Relaxed structures: Fm-3m CaS(100) on P41212 MgAs4(101)

6 cells of CaS(100) on 1 of MgAs4(101), with [001] along [010]; the film is strained by −1.8% and −5.0% in the plane and +1.3% along its normal. The learned potential PET-MAD placed the film on the substrate, for up to three pairs of terminations. DFT then relaxed up to 6 Å on each side of the interface, with the rest of the substrate held and the rest of the film rigid, and the same atoms of each slab alone.

The interface (80 As, 42 Ca, 20 Mg and 42 S atoms), relaxed in r2SCAN+rVV10:
184
Lattice="5.4005 0 0 0 16.7407 0 0 0 60.48" pbc="T T F"
As 3.872 11.186 7.91
As 1.795 9.969 8.503
Mg 3.457 13.554 8.769
As 3.459 7.028 8.858
As 4.967 15.616 8.971
As 3.13 0.375 9.584
Mg 1.839 5.092 9.564
As 0.054 11.122 9.855
As 4.634 2.116 10.344
As 2.585 8.676 10.424
As 1.461 13.088 10.399
As 5.028 6.156 10.476
As 2.719 3.311 11.137
As 0.229 14.995 11.227
As 0.662 7.936 11.748
As 2.185 16.362 11.756
Mg 4.372 10.046 12.115
As 3.651 5.218 12.303
As 2.756 12.34 12.342
Mg 0.918 1.871 12.518
Mg 3.713 14.766 13.326
As 0.124 4.321 13.478
As 0.946 11.466 13.708
Mg 1.634 6.549 13.876
As 4.862 0.358 14.129
As 3.238 8.728 14.129
As 3.061 1.871 14.743
As 5.277 13.215 15.015
As 5.04 7.905 15.54
As 2.34 10.503 15.509
As 1.754 14.674 15.467
As 4.455 3.734 15.581
As 2.577 5.192 16.034
As 0.361 16.536 16.305
As 2.162 1.309 16.919
As 0.538 9.679 16.919
Mg 4.334 11.858 17.172
As 3.646 6.942 17.341
As 2.824 14.087 17.571
Mg 1.066 3.671 17.71
Mg 3.766 16.479 18.45
As 0.124 6.063 18.59
As 0.946 13.208 18.82
Mg 1.634 8.292 18.988
As 4.862 2.1 19.241
As 3.238 10.47 19.241
As 3.061 3.614 19.855
As 5.277 14.957 20.127
As 2.34 12.245 20.62
As 1.754 16.416 20.579
As 4.455 5.476 20.693
As 5.04 9.647 20.651
As 2.577 6.935 21.145
As 0.361 1.537 21.417
As 2.162 3.051 22.031
As 0.538 11.422 22.031
Mg 4.334 13.6 22.284
As 3.646 8.684 22.452
As 2.824 15.829 22.682
Mg 1.066 5.413 22.822
Mg 3.766 1.48 23.562
As 0.124 7.805 23.701
As 0.946 14.95 23.931
Mg 1.634 10.034 24.099
As 4.862 3.843 24.353
As 3.238 12.213 24.353
As 3.061 5.356 24.967
As 5.277 16.699 25.238
As 1.754 1.417 25.691
As 2.34 13.987 25.732
As 4.455 7.218 25.805
As 5.04 11.389 25.763
As 2.577 8.677 26.257
As 0.361 3.28 26.529
As 2.162 4.793 27.143
As 0.538 13.164 27.143
Mg 4.334 15.342 27.396
As 3.646 10.426 27.564
As 2.846 0.852 27.797
Mg 1.065 7.096 27.955
As 0.129 9.513 28.781
Mg 3.557 3.264 28.9
As 0.952 16.731 29.039
Mg 1.642 11.762 29.111
As 3.162 14.027 29.411
As 4.988 5.484 29.627
As 3.159 6.986 30.162
As 5.388 1.813 30.276
As 5.036 13.181 30.673
As 4.506 8.921 30.898
As 2.294 15.739 30.881
As 1.957 2.944 31.157
As 2.617 10.412 31.215
As 0.55 4.847 31.801
Mg 4.51 0.296 32.185
As 0.535 14.767 32.234
As 2.357 6.369 32.355
As 3.655 12.213 32.43
Mg 1.341 8.762 32.846
As 0.16 11.187 33.436
S 4.896 0.955 34.62
Ca 4.946 3.849 34.694
Ca 2.218 1.008 35.249
Ca 5.043 14.924 35.22
S 2.247 3.71 35.338
S 2.217 9.291 35.292
Ca 2.32 12.193 35.267
Ca 2.308 6.445 35.383
S 5.009 6.545 35.355
S 2.346 14.958 35.381
S 5.021 12.059 35.548
Ca 4.892 9.22 35.582
S 2.267 0.927 38.116
Ca 2.275 3.722 38.136
Ca 4.968 0.963 38.247
S 4.975 3.68 38.2
Ca 4.989 6.438 38.201
S 2.289 6.522 38.228
Ca 2.262 9.292 38.233
S 2.309 12.089 38.19
Ca 2.303 14.89 38.172
S 5.004 14.905 38.155
S 4.965 9.295 38.294
Ca 5.009 12.098 38.319
Ca 2.285 0.927 41.081
S 4.985 0.927 41.081
S 2.285 3.718 41.081
Ca 4.985 3.718 41.081
Ca 2.285 6.508 41.081
S 4.985 6.508 41.081
S 2.285 9.298 41.081
Ca 4.985 9.298 41.081
Ca 2.285 12.088 41.081
S 4.985 12.088 41.081
S 2.285 14.878 41.081
Ca 4.985 14.878 41.081
S 2.285 0.927 43.959
Ca 4.985 0.927 43.959
Ca 2.285 3.718 43.959
S 4.985 3.718 43.959
S 2.285 6.508 43.959
Ca 4.985 6.508 43.959
Ca 2.285 9.298 43.959
S 4.985 9.298 43.959
S 2.285 12.088 43.959
Ca 4.985 12.088 43.959
Ca 2.285 14.878 43.959
S 4.985 14.878 43.959
Ca 2.285 0.927 46.838
S 4.985 0.927 46.838
S 2.285 3.718 46.838
Ca 4.985 3.718 46.838
Ca 2.285 6.508 46.838
S 4.985 6.508 46.838
S 2.285 9.298 46.838
Ca 4.985 9.298 46.838
Ca 2.285 12.088 46.838
S 4.985 12.088 46.838
S 2.285 14.878 46.838
Ca 4.985 14.878 46.838
S 2.289 0.929 49.69
Ca 4.989 0.929 49.723
Ca 2.289 3.72 49.723
S 4.989 3.719 49.69
S 2.289 6.509 49.69
Ca 4.989 6.51 49.723
Ca 2.289 9.3 49.723
S 4.989 9.299 49.69
S 2.289 12.089 49.69
Ca 4.989 12.09 49.723
Ca 2.289 14.88 49.723
S 4.989 14.879 49.69
Ca 2.289 0.927 52.52
Ca 4.989 3.717 52.52
Ca 2.289 6.508 52.52
Ca 4.989 9.298 52.52
Ca 2.289 12.088 52.52
Ca 4.989 14.878 52.52
S 4.99 0.928 52.608
S 2.289 3.718 52.608
S 4.99 6.508 52.608
S 2.289 9.299 52.608
S 4.99 12.089 52.608
S 2.289 14.879 52.608

The strained slab of Fm-3m CaS(100) alone (42 Ca and 42 S atoms), relaxed in r2SCAN+rVV10:
84
Lattice="5.4005 0 0 0 16.7407 0 0 0 30.72" pbc="T T F"
S 4.992 0.925 6.71
S 2.292 3.715 6.71
S 4.992 6.505 6.71
S 2.292 9.296 6.71
S 4.992 12.086 6.71
S 2.292 14.876 6.71
Ca 2.292 0.925 6.807
Ca 4.992 3.715 6.807
Ca 2.292 6.505 6.807
Ca 4.992 9.295 6.807
Ca 2.292 12.085 6.807
Ca 4.992 14.876 6.807
S 2.291 0.925 9.62
Ca 4.991 0.925 9.598
Ca 2.291 3.715 9.597
S 4.991 3.716 9.62
S 2.291 6.506 9.62
Ca 4.991 6.506 9.598
Ca 2.291 9.296 9.597
S 4.991 9.296 9.62
S 2.291 12.086 9.62
Ca 4.991 12.086 9.598
Ca 2.291 14.876 9.597
S 4.991 14.876 9.62
Ca 2.29 0.926 12.479
S 4.99 0.926 12.479
S 2.29 3.716 12.479
Ca 4.99 3.716 12.479
Ca 2.29 6.506 12.479
S 4.99 6.506 12.479
S 2.29 9.296 12.479
Ca 4.99 9.296 12.479
Ca 2.29 12.086 12.479
S 4.99 12.086 12.479
S 2.29 14.876 12.479
Ca 4.99 14.876 12.479
S 2.29 0.926 15.358
Ca 4.99 0.926 15.358
Ca 2.29 3.716 15.358
S 4.99 3.716 15.358
S 2.29 6.506 15.358
Ca 4.99 6.506 15.358
Ca 2.29 9.296 15.358
S 4.99 9.296 15.358
S 2.29 12.086 15.358
Ca 4.99 12.086 15.358
Ca 2.29 14.876 15.358
S 4.99 14.876 15.358
Ca 2.29 0.926 18.236
S 4.99 0.926 18.236
S 2.29 3.716 18.236
Ca 4.99 3.716 18.236
Ca 2.29 6.506 18.236
S 4.99 6.506 18.236
S 2.29 9.296 18.236
Ca 4.99 9.296 18.236
Ca 2.29 12.086 18.236
S 4.99 12.086 18.236
S 2.29 14.876 18.236
Ca 4.99 14.876 18.236
S 2.294 0.927 21.088
Ca 4.994 0.928 21.121
Ca 2.293 3.718 21.121
S 4.994 3.717 21.088
S 2.294 6.508 21.088
Ca 4.994 6.508 21.121
Ca 2.293 9.298 21.121
S 4.994 9.298 21.088
S 2.294 12.088 21.088
Ca 4.994 12.088 21.121
Ca 2.293 14.879 21.121
S 4.994 14.878 21.088
Ca 2.294 0.926 23.919
Ca 4.994 3.716 23.919
Ca 2.294 6.506 23.919
Ca 4.994 9.296 23.919
Ca 2.294 12.086 23.919
Ca 4.994 14.876 23.919
S 4.994 0.927 24.006
S 2.294 3.717 24.006
S 4.994 6.507 24.006
S 2.294 9.297 24.006
S 4.994 12.087 24.006
S 2.294 14.877 24.006

The interface (80 As, 42 Ca, 20 Mg and 42 S atoms), relaxed in r2SCAN+rVV10:
184
Lattice="5.4005 0 0 0 16.7407 0 0 0 60.48" pbc="T T F"
As 5.225 2.978 7.933
Mg 0.984 0.729 8.219
As 3.163 6.896 8.665
As 4.896 15.334 8.719
Mg 1.516 4.723 8.95
As 0.354 9.462 9.134
As 3.266 0.215 9.487
As 5.265 11.658 9.617
As 1.867 12.971 10.059
As 4.599 2.192 10.163
As 4.891 6.103 10.175
As 2.426 8.657 10.176
As 2.619 3.394 10.892
As 0.437 14.798 10.905
As 0.49 7.893 11.485
As 2.222 16.315 11.589
Mg 4.312 10.128 11.81
As 3.618 5.212 12.081
As 2.816 12.314 12.19
Mg 1.041 1.891 12.383
Mg 3.815 14.707 13.053
As 0.124 4.321 13.242
As 0.946 11.466 13.472
Mg 1.634 6.549 13.64
As 4.862 0.358 13.893
As 3.238 8.728 13.893
As 3.061 1.871 14.507
As 5.277 13.215 14.779
As 1.754 14.674 15.231
As 4.455 3.734 15.345
As 5.04 7.905 15.304
As 2.34 10.503 15.272
As 2.577 5.192 15.797
As 0.361 16.536 16.069
As 2.162 1.309 16.683
As 0.538 9.679 16.683
Mg 4.334 11.858 16.936
As 3.646 6.942 17.104
As 2.824 14.087 17.334
Mg 1.066 3.671 17.474
Mg 3.766 16.479 18.214
As 0.124 6.063 18.353
As 0.946 13.208 18.583
Mg 1.634 8.292 18.752
As 4.862 2.1 19.005
As 3.238 10.47 19.005
As 3.061 3.614 19.619
As 5.277 14.957 19.89
As 1.754 16.416 20.343
As 5.04 9.647 20.415
As 2.34 12.245 20.384
As 4.455 5.476 20.457
As 2.577 6.935 20.909
As 0.361 1.537 21.181
As 2.162 3.051 21.795
As 0.538 11.422 21.795
Mg 4.334 13.6 22.048
As 3.646 8.684 22.216
As 2.824 15.829 22.446
Mg 1.066 5.413 22.585
Mg 3.766 1.48 23.326
As 0.124 7.805 23.465
As 0.946 14.95 23.695
Mg 1.634 10.034 23.863
As 4.862 3.843 24.117
As 3.238 12.213 24.117
As 3.061 5.356 24.731
As 5.277 16.699 25.002
As 1.754 1.417 25.455
As 5.04 11.389 25.527
As 2.34 13.987 25.496
As 4.455 7.218 25.569
As 2.577 8.677 26.021
As 0.361 3.28 26.292
As 2.162 4.793 26.907
As 0.538 13.164 26.906
Mg 4.334 15.342 27.16
As 3.646 10.426 27.328
As 2.811 0.838 27.546
Mg 1.041 7.175 27.749
Mg 3.741 3.225 28.446
As 0.082 9.585 28.667
As 0.942 16.71 28.777
Mg 1.65 11.797 28.982
As 3.246 13.974 29.21
As 4.812 5.577 29.313
As 3.015 7.145 29.803
As 5.003 1.701 30.336
As 1.567 3.129 30.495
As 5.074 13.168 30.636
As 2.269 15.72 30.553
As 4.364 8.973 30.769
As 2.55 10.539 31.191
As 0.458 5.127 31.484
As 2.031 6.877 31.99
As 3.148 2.393 32.149
As 0.688 14.796 32.093
Mg 4.06 16.592 32.316
As 4.213 11.762 32.371
Mg 3.533 4.876 32.752
S 3.342 15.978 34.731
Ca 0.497 10.383 34.991
Ca 3.259 13.093 35.047
S 0.543 1.989 35.132
Ca 0.634 15.88 35.149
Ca 3.241 1.991 35.187
S 3.292 4.803 35.195
S 0.483 7.535 35.161
Ca 3.186 7.648 35.167
Ca 0.588 4.789 35.284
S 3.193 10.339 35.254
S 0.565 13.153 35.297
Ca 0.546 1.986 38.007
S 3.246 1.985 38.021
Ca 0.521 7.612 38.008
S 3.221 7.556 38.042
S 0.524 10.359 38.043
Ca 3.226 10.382 38.022
Ca 0.547 13.125 38.031
S 3.249 13.196 38.028
Ca 3.27 15.928 38.049
S 0.569 15.959 37.989
S 0.555 4.776 38.05
Ca 3.255 4.8 38.089
S 0.544 1.996 40.902
Ca 3.244 1.996 40.902
Ca 0.544 4.787 40.902
S 3.244 4.787 40.902
S 0.544 7.577 40.902
Ca 3.244 7.577 40.902
Ca 0.544 10.367 40.902
S 3.244 10.367 40.902
S 0.544 13.157 40.902
Ca 3.244 13.157 40.902
Ca 0.544 15.947 40.902
S 3.244 15.947 40.902
Ca 0.544 1.996 43.78
S 3.244 1.996 43.78
S 0.544 4.787 43.78
Ca 3.244 4.787 43.78
Ca 0.544 7.577 43.78
S 3.244 7.577 43.78
S 0.544 10.367 43.78
Ca 3.244 10.367 43.78
Ca 0.544 13.157 43.78
S 3.244 13.157 43.78
S 0.544 15.947 43.78
Ca 3.244 15.947 43.78
S 0.544 1.996 46.658
Ca 3.244 1.996 46.658
Ca 0.544 4.787 46.658
S 3.244 4.787 46.658
S 0.544 7.577 46.658
Ca 3.244 7.577 46.658
Ca 0.544 10.367 46.658
S 3.244 10.367 46.658
S 0.544 13.157 46.658
Ca 3.244 13.157 46.658
Ca 0.544 15.947 46.658
S 3.244 15.947 46.658
Ca 0.547 1.998 49.544
S 3.248 1.998 49.511
S 0.548 4.788 49.511
Ca 3.248 4.789 49.544
Ca 0.547 7.579 49.544
S 3.248 7.578 49.511
S 0.548 10.368 49.511
Ca 3.248 10.369 49.544
Ca 0.547 13.159 49.544
S 3.248 13.158 49.511
S 0.548 15.948 49.511
Ca 3.248 15.949 49.544
Ca 3.248 1.996 52.341
Ca 0.548 4.786 52.341
Ca 3.248 7.577 52.341
Ca 0.548 10.367 52.341
Ca 3.248 13.157 52.341
Ca 0.548 15.947 52.341
S 0.548 1.997 52.429
S 3.248 4.787 52.429
S 0.548 7.577 52.429
S 3.248 10.367 52.429
S 0.548 13.158 52.429
S 3.248 15.948 52.429

The interface (80 As, 42 Ca, 20 Mg and 42 S atoms), relaxed in r2SCAN+rVV10:
184
Lattice="5.4005 0 0 0 16.7407 0 0 0 60.48" pbc="T T F"
As 2.727 11.037 7.404
Mg 4.22 9.069 8.126
As 1.197 9.936 8.863
Mg 3.658 12.963 8.969
As 3.239 6.933 9.301
As 4.88 15.348 9.273
As 3.118 0.174 9.894
As 5.343 11.444 10.288
As 5.087 6.097 10.669
As 2.398 8.735 10.701
As 4.491 1.956 10.833
As 1.705 12.967 10.798
As 2.69 3.366 11.213
As 0.285 14.821 11.493
As 0.562 7.895 12.047
As 2.109 16.323 12.053
Mg 4.353 10.052 12.349
As 3.65 5.179 12.483
As 2.854 12.335 12.817
Mg 1.023 1.908 12.851
Mg 3.733 14.776 13.599
As 0.124 4.321 13.75
As 0.946 11.466 13.98
Mg 1.634 6.549 14.149
As 4.862 0.358 14.402
As 3.238 8.728 14.402
As 3.061 1.871 15.016
As 5.277 13.215 15.287
As 1.754 14.674 15.74
As 5.04 7.905 15.812
As 2.34 10.503 15.781
As 4.455 3.734 15.854
As 2.577 5.192 16.306
As 0.361 16.536 16.578
As 2.162 1.309 17.192
As 0.538 9.679 17.192
Mg 4.334 11.858 17.445
As 3.646 6.942 17.613
As 2.824 14.087 17.843
Mg 1.066 3.671 17.983
Mg 3.766 16.479 18.723
As 0.124 6.063 18.862
As 0.946 13.208 19.092
Mg 1.634 8.292 19.26
As 4.862 2.1 19.514
As 3.238 10.47 19.514
As 3.061 3.614 20.128
As 5.277 14.957 20.399
As 5.04 9.647 20.924
As 2.34 12.245 20.893
As 1.754 16.416 20.852
As 4.455 5.476 20.965
As 2.577 6.935 21.418
As 0.361 1.537 21.689
As 2.162 3.051 22.304
As 0.538 11.422 22.303
Mg 4.334 13.6 22.557
As 3.646 8.684 22.725
As 2.824 15.829 22.955
Mg 1.066 5.413 23.094
Mg 3.766 1.48 23.835
As 0.124 7.805 23.974
As 0.946 14.95 24.204
Mg 1.634 10.034 24.372
As 4.862 3.843 24.625
As 3.238 12.213 24.625
As 3.061 5.356 25.239
As 5.277 16.699 25.511
As 1.754 1.417 25.963
As 5.04 11.389 26.036
As 2.34 13.987 26.005
As 4.455 7.218 26.077
As 2.577 8.677 26.53
As 0.361 3.28 26.801
As 2.162 4.793 27.415
As 0.538 13.164 27.415
Mg 4.334 15.342 27.669
As 3.646 10.426 27.837
As 2.839 0.829 28.045
Mg 1.034 7.103 28.201
Mg 3.726 3.219 28.977
As 0.153 9.522 29.072
As 0.949 16.734 29.303
Mg 1.631 11.843 29.431
As 3.165 14.069 29.742
As 4.952 5.476 29.868
As 3.047 6.935 30.265
As 5.353 1.743 30.678
As 5.061 13.319 31.031
As 4.437 8.763 31.089
As 2.354 15.883 31.132
As 1.846 3.019 31.167
As 2.614 10.484 31.518
As 0.545 4.861 32.08
As 0.4 15.168 32.444
As 2.473 6.345 32.52
As 3.952 12.036 32.813
Mg 0.647 8.051 33.132
As 0.676 10.673 33.109
Mg 1.484 13.085 33.559
S 0.65 7.385 35.59
Ca 0.703 4.515 35.679
S 0.741 1.78 35.778
Ca 3.441 1.764 35.797
S 3.406 4.552 35.841
Ca 3.364 7.312 35.803
S 3.464 15.681 35.795
Ca 0.761 15.793 35.774
S 3.484 10.116 35.928
Ca 0.794 10.178 35.993
Ca 3.625 12.91 36.007
S 0.918 12.999 35.965
Ca 0.753 1.791 38.654
S 3.454 1.772 38.684
Ca 3.439 4.549 38.656
S 0.738 4.589 38.652
Ca 0.728 7.339 38.709
S 3.429 7.347 38.661
Ca 3.472 10.129 38.731
S 0.768 15.738 38.695
Ca 3.469 15.744 38.667
S 0.772 10.142 38.766
S 3.517 12.931 38.76
Ca 0.817 12.968 38.786
S 0.764 1.778 41.575
Ca 3.464 1.778 41.575
Ca 0.764 4.568 41.575
S 3.464 4.568 41.575
S 0.764 7.358 41.575
Ca 3.464 7.358 41.575
Ca 0.764 10.148 41.575
S 3.464 10.148 41.575
S 0.764 12.938 41.575
Ca 3.464 12.938 41.575
Ca 0.764 15.728 41.575
S 3.464 15.728 41.575
Ca 0.764 1.778 44.453
S 3.464 1.778 44.453
S 0.764 4.568 44.453
Ca 3.464 4.568 44.453
Ca 0.764 7.358 44.453
S 3.464 7.358 44.453
S 0.764 10.148 44.453
Ca 3.464 10.148 44.453
Ca 0.764 12.938 44.453
S 3.464 12.938 44.453
S 0.764 15.728 44.453
Ca 3.464 15.728 44.453
S 0.764 1.778 47.332
Ca 3.464 1.778 47.332
Ca 0.764 4.568 47.332
S 3.464 4.568 47.332
S 0.764 7.358 47.332
Ca 3.464 7.358 47.332
Ca 0.764 10.148 47.332
S 3.464 10.148 47.332
S 0.764 12.938 47.332
Ca 3.464 12.938 47.332
Ca 0.764 15.728 47.332
S 3.464 15.728 47.332
Ca 0.767 1.78 50.217
S 3.468 1.779 50.184
S 0.768 4.569 50.184
Ca 3.468 4.57 50.217
Ca 0.767 7.36 50.217
S 3.468 7.359 50.184
S 0.768 10.149 50.184
Ca 3.468 10.15 50.217
Ca 0.767 12.94 50.217
S 3.468 12.94 50.184
S 0.768 15.73 50.184
Ca 3.468 15.73 50.217
Ca 3.468 1.778 53.014
Ca 0.767 4.568 53.014
Ca 3.468 7.358 53.014
Ca 0.767 10.148 53.014
Ca 3.468 12.938 53.014
Ca 0.767 15.728 53.014
S 0.768 1.778 53.102
S 3.468 4.569 53.102
S 0.768 7.359 53.102
S 3.468 10.149 53.102
S 0.768 12.939 53.102
S 3.468 15.729 53.102
